Relaxed surfaces of ZrMoN (P4/nmm)

Miller indices refer to the conventional cell with roughly a = 3.2 Å, c = 7.8 Å. A slab's termination, or an adsorbate's site, needn't be the most stable one. Unless it was free, the lattice is the bulk crystal's, which may come from another functional.

A (001) slab (4 Mo, 4 N and 4 Zr atoms), relaxed in RPBE:
12
Lattice="3.2407 0 0 0 3.2407 0 0 0 28.5905" pbc="T T F"
N 0.81 0.81 7.465
Zr 2.431 2.431 7.732
Mo 0.81 0.81 9.695
Mo 2.431 2.431 11.025
Zr 0.81 0.81 13.076
N 2.431 2.431 13.227
N 0.81 0.81 15.363
Zr 2.431 2.431 15.515
Mo 0.81 0.81 17.566
Mo 2.431 2.431 18.896
Zr 0.81 0.81 20.858
N 2.431 2.431 21.125

A (001) slab with N added as an adsorbate (16 Mo, 17 N and 16 Zr atoms), relaxed in RPBE with the first 24 atoms held:
49
Lattice="6.4813 0 0 0 6.4813 0 0 0 28.5905" pbc="T T F"
N 0.81 0.81 6.215
N 4.051 0.81 6.215
N 0.81 4.051 6.215
N 4.051 4.051 6.215
Zr 2.431 2.431 6.482
Zr 5.671 2.431 6.482
Zr 2.431 5.671 6.482
Zr 5.671 5.671 6.482
Mo 0.81 0.81 8.445
Mo 4.051 0.81 8.445
Mo 0.81 4.051 8.445
Mo 4.051 4.051 8.445
Mo 2.431 2.431 9.775
Mo 5.671 2.431 9.775
Mo 2.431 5.671 9.775
Mo 5.671 5.671 9.775
Zr 0.81 0.81 11.826
Zr 4.051 0.81 11.826
Zr 0.81 4.051 11.826
Zr 4.051 4.051 11.826
N 2.431 2.431 11.977
N 5.671 2.431 11.977
N 2.431 5.671 11.977
N 5.671 5.671 11.977
N 0.811 0.81 14.124
N 4.05 0.81 14.124
N 0.812 4.051 14.108
N 4.049 4.051 14.108
Zr 2.431 2.433 14.27
Zr 5.671 2.435 14.268
Zr 2.431 5.669 14.268
Zr 5.671 5.668 14.269
Mo 0.806 0.82 16.328
Mo 4.055 0.82 16.328
Mo 0.805 4.047 16.312
Mo 4.056 4.047 16.312
Mo 5.671 2.439 17.65
Mo 2.431 5.679 17.624
Mo 5.671 5.659 17.619
Mo 2.431 2.409 17.661
Zr 0.786 4.084 19.574
Zr 4.075 4.084 19.574
Zr 0.814 0.806 19.729
Zr 4.047 0.806 19.729
N 2.431 5.545 19.771
N 5.671 2.419 19.891
N 2.431 2.567 19.917
N 5.671 5.693 19.852
N 2.431 1.544 20.92

A (001) slab with N added as an adsorbate (16 Mo, 17 N and 16 Zr atoms), relaxed in RPBE with the first 24 atoms held:
49
Lattice="6.4813 0 0 0 6.4813 0 0 0 28.5905" pbc="T T F"
N 0.81 0.81 6.215
N 4.051 0.81 6.215
N 0.81 4.051 6.215
N 4.051 4.051 6.215
Zr 2.431 2.431 6.482
Zr 5.671 2.431 6.482
Zr 2.431 5.671 6.482
Zr 5.671 5.671 6.482
Mo 0.81 0.81 8.445
Mo 4.051 0.81 8.445
Mo 0.81 4.051 8.445
Mo 4.051 4.051 8.445
Mo 2.431 2.431 9.775
Mo 5.671 2.431 9.775
Mo 2.431 5.671 9.775
Mo 5.671 5.671 9.775
Zr 0.81 0.81 11.826
Zr 4.051 0.81 11.826
Zr 0.81 4.051 11.826
Zr 4.051 4.051 11.826
N 2.431 2.431 11.977
N 5.671 2.431 11.977
N 2.431 5.671 11.977
N 5.671 5.671 11.977
N 0.808 0.808 14.124
N 4.047 0.809 14.118
N 0.809 4.047 14.118
N 4.047 4.047 14.105
Zr 2.428 2.428 14.266
Zr 5.665 2.427 14.271
Zr 2.427 5.665 14.271
Zr 5.663 5.663 14.27
Mo 0.8 0.8 16.325
Mo 4.051 0.8 16.322
Mo 4.048 4.048 16.305
Mo 0.8 4.051 16.322
Mo 2.406 2.406 17.613
Mo 5.66 2.424 17.644
Mo 2.424 5.66 17.644
Mo 5.658 5.658 17.644
Zr 4.108 4.108 19.542
Zr 0.792 0.792 19.719
Zr 4.066 0.793 19.686
N 2.545 2.545 19.689
Zr 0.793 4.066 19.686
N 5.644 2.451 19.855
N 2.451 5.644 19.855
N 5.717 5.717 19.898
N 2.071 2.071 20.902

A (001) slab with O added as an adsorbate (16 Mo, 16 N, 1 O and 16 Zr atoms), relaxed in RPBE with the first 24 atoms held:
49
Lattice="6.4813 0 0 0 6.4813 0 0 0 28.5905" pbc="T T F"
N 0.81 0.81 6.215
N 4.051 0.81 6.215
N 0.81 4.051 6.215
N 4.051 4.051 6.215
Zr 2.431 2.431 6.482
Zr 5.671 2.431 6.482
Zr 2.431 5.671 6.482
Zr 5.671 5.671 6.482
Mo 0.81 0.81 8.445
Mo 4.051 0.81 8.445
Mo 0.81 4.051 8.445
Mo 4.051 4.051 8.445
Mo 2.431 2.431 9.775
Mo 5.671 2.431 9.775
Mo 2.431 5.671 9.775
Mo 5.671 5.671 9.775
Zr 0.81 0.81 11.826
Zr 4.051 0.81 11.826
Zr 0.81 4.051 11.826
Zr 4.051 4.051 11.826
N 2.431 2.431 11.977
N 5.671 2.431 11.977
N 2.431 5.671 11.977
N 5.671 5.671 11.977
N 0.81 0.81 14.114
N 4.051 0.81 14.115
N 0.81 4.051 14.115
N 4.051 4.051 14.122
Zr 2.433 2.433 14.265
Zr 5.669 2.433 14.265
Zr 2.433 5.669 14.265
Zr 5.669 5.669 14.265
Mo 0.81 0.81 16.318
Mo 4.051 0.81 16.326
Mo 0.81 4.051 16.326
Mo 4.051 4.051 16.329
Mo 2.419 2.419 17.633
Mo 5.683 2.419 17.633
Mo 2.419 5.683 17.633
Mo 5.683 5.683 17.633
Zr 4.051 0.81 19.601
Zr 0.81 4.051 19.601
Zr 4.051 4.051 19.594
N 2.448 2.448 19.785
N 5.653 2.448 19.785
N 2.448 5.653 19.785
N 5.653 5.653 19.785
Zr 0.81 0.81 20.31
O 0.81 0.81 22.095

A (001) slab with O added as an adsorbate (16 Mo, 16 N, 1 O and 16 Zr atoms), relaxed in RPBE with the first 24 atoms held:
49
Lattice="6.4813 0 0 0 6.4813 0 0 0 28.5905" pbc="T T F"
N 0.81 0.81 6.215
N 4.051 0.81 6.215
N 0.81 4.051 6.215
N 4.051 4.051 6.215
Zr 2.431 2.431 6.482
Zr 5.671 2.431 6.482
Zr 2.431 5.671 6.482
Zr 5.671 5.671 6.482
Mo 0.81 0.81 8.445
Mo 4.051 0.81 8.445
Mo 0.81 4.051 8.445
Mo 4.051 4.051 8.445
Mo 2.431 2.431 9.775
Mo 5.671 2.431 9.775
Mo 2.431 5.671 9.775
Mo 5.671 5.671 9.775
Zr 0.81 0.81 11.826
Zr 4.051 0.81 11.826
Zr 0.81 4.051 11.826
Zr 4.051 4.051 11.826
N 2.431 2.431 11.977
N 5.671 2.431 11.977
N 2.431 5.671 11.977
N 5.671 5.671 11.977
N 0.81 0.81 14.125
N 4.051 0.807 14.109
N 0.81 4.051 14.125
N 4.051 4.054 14.109
Zr 2.436 2.431 14.272
Zr 5.666 2.431 14.272
Zr 2.433 5.671 14.267
Zr 5.668 5.671 14.267
Mo 0.81 0.846 16.33
Mo 4.051 0.828 16.311
Mo 0.81 4.015 16.33
Mo 4.051 4.033 16.311
Mo 2.398 5.671 17.574
Mo 5.704 5.671 17.574
Mo 2.423 2.431 17.673
Mo 5.679 2.431 17.673
Zr 4.051 0.844 19.553
Zr 4.051 4.017 19.553
N 2.601 5.671 19.597
N 5.501 5.671 19.597
N 2.382 2.431 19.934
N 5.72 2.431 19.934
Zr 0.81 0.73 19.979
Zr 0.81 4.131 19.979
O 0.81 5.671 21.34

A (001) slab (16 Mo, 16 N and 16 Zr atoms), relaxed in RPBE with the first 24 atoms held:
48
Lattice="6.4813 0 0 0 6.4813 0 0 0 28.5905" pbc="T T F"
N 0.81 0.81 6.215
N 4.051 0.81 6.215
N 0.81 4.051 6.215
N 4.051 4.051 6.215
Zr 2.431 2.431 6.482
Zr 5.671 2.431 6.482
Zr 2.431 5.671 6.482
Zr 5.671 5.671 6.482
Mo 0.81 0.81 8.445
Mo 4.051 0.81 8.445
Mo 0.81 4.051 8.445
Mo 4.051 4.051 8.445
Mo 2.431 2.431 9.775
Mo 5.671 2.431 9.775
Mo 2.431 5.671 9.775
Mo 5.671 5.671 9.775
Zr 0.81 0.81 11.826
Zr 4.051 0.81 11.826
Zr 0.81 4.051 11.826
Zr 4.051 4.051 11.826
N 2.431 2.431 11.977
N 5.671 2.431 11.977
N 2.431 5.671 11.977
N 5.671 5.671 11.977
N 0.81 0.81 14.113
N 4.051 0.81 14.113
N 0.81 4.051 14.113
N 4.051 4.051 14.113
Zr 2.431 2.431 14.266
Zr 5.671 2.431 14.266
Zr 2.431 5.671 14.266
Zr 5.671 5.671 14.266
Mo 0.81 0.81 16.317
Mo 4.051 0.81 16.317
Mo 0.81 4.051 16.317
Mo 4.051 4.051 16.317
Mo 2.431 2.431 17.648
Mo 5.671 2.431 17.648
Mo 2.431 5.671 17.648
Mo 5.671 5.671 17.648
Zr 0.81 0.81 19.611
Zr 4.051 0.81 19.611
Zr 0.81 4.051 19.611
Zr 4.051 4.051 19.612
N 2.43 2.43 19.876
N 5.671 2.43 19.876
N 2.43 5.671 19.876
N 5.671 5.671 19.876
